Relaxed surfaces of Y3Ni (Pnma)

Miller indices refer to the conventional cell with roughly a = 6.9 Å, b = 9.8 Å, c = 6.3 Å. A slab's termination, or an adsorbate's site, needn't be the most stable one. Unless it was free, the lattice is the bulk crystal's, which may come from another functional.

A (010) slab (4 Ni and 12 Y atoms), relaxed in RPBE:
16
Lattice="6.4376 0 0 0 6.961 0 0 0 23.7563" pbc="T T F"
Y 1.132 2.29 7.838
Y 2.087 5.77 7.838
Y 4.198 3.233 9.37
Y 5.458 6.714 9.37
Ni 2.774 0.786 9.503
Ni 0.445 4.266 9.503
Y 1.146 2.195 11.28
Y 2.073 5.675 11.28
Y 4.365 1.286 12.476
Y 5.292 4.766 12.476
Ni 5.993 2.695 14.254
Ni 3.664 6.175 14.254
Y 0.979 0.247 14.386
Y 2.24 3.728 14.386
Y 4.351 1.191 15.918
Y 5.306 4.671 15.918

A (010) slab with H added as an adsorbate (1 H, 4 Ni and 12 Y atoms), relaxed in RPBE with the first 8 atoms held:
17
Lattice="6.4376 0 0 0 6.961 0 0 0 23.7563" pbc="T T F"
Y 1.132 2.29 6.588
Y 2.087 5.77 6.588
Y 4.198 3.233 8.12
Y 5.458 6.714 8.12
Ni 2.774 0.786 8.253
Ni 0.445 4.266 8.253
Y 1.146 2.195 10.03
Y 2.073 5.675 10.03
Y 4.371 1.302 11.224
Y 5.271 4.774 11.227
Ni 6.083 2.732 12.932
Ni 3.662 6.205 12.982
Y 0.989 0.247 13.087
Y 2.296 3.716 13.22
Y 4.387 1.273 14.642
Y 5.248 4.669 14.666
H 3.505 3.314 15.145

A (010) slab with H added as an adsorbate (1 H, 4 Ni and 12 Y atoms), relaxed in RPBE with the first 8 atoms held:
17
Lattice="6.4376 0 0 0 6.961 0 0 0 23.7563" pbc="T T F"
Y 1.132 2.29 6.588
Y 2.087 5.77 6.588
Y 4.198 3.233 8.12
Y 5.458 6.714 8.12
Ni 2.774 0.786 8.253
Ni 0.445 4.266 8.253
Y 1.146 2.195 10.03
Y 2.073 5.675 10.03
Y 4.376 1.287 11.23
Y 5.299 4.769 11.229
Ni 6.079 2.732 13.04
Ni 3.675 6.207 13.013
Y 1.014 0.266 13.164
Y 2.301 3.737 13.16
H 0.28 2.292 14.497
Y 4.457 1.228 14.686
Y 5.333 4.731 14.676
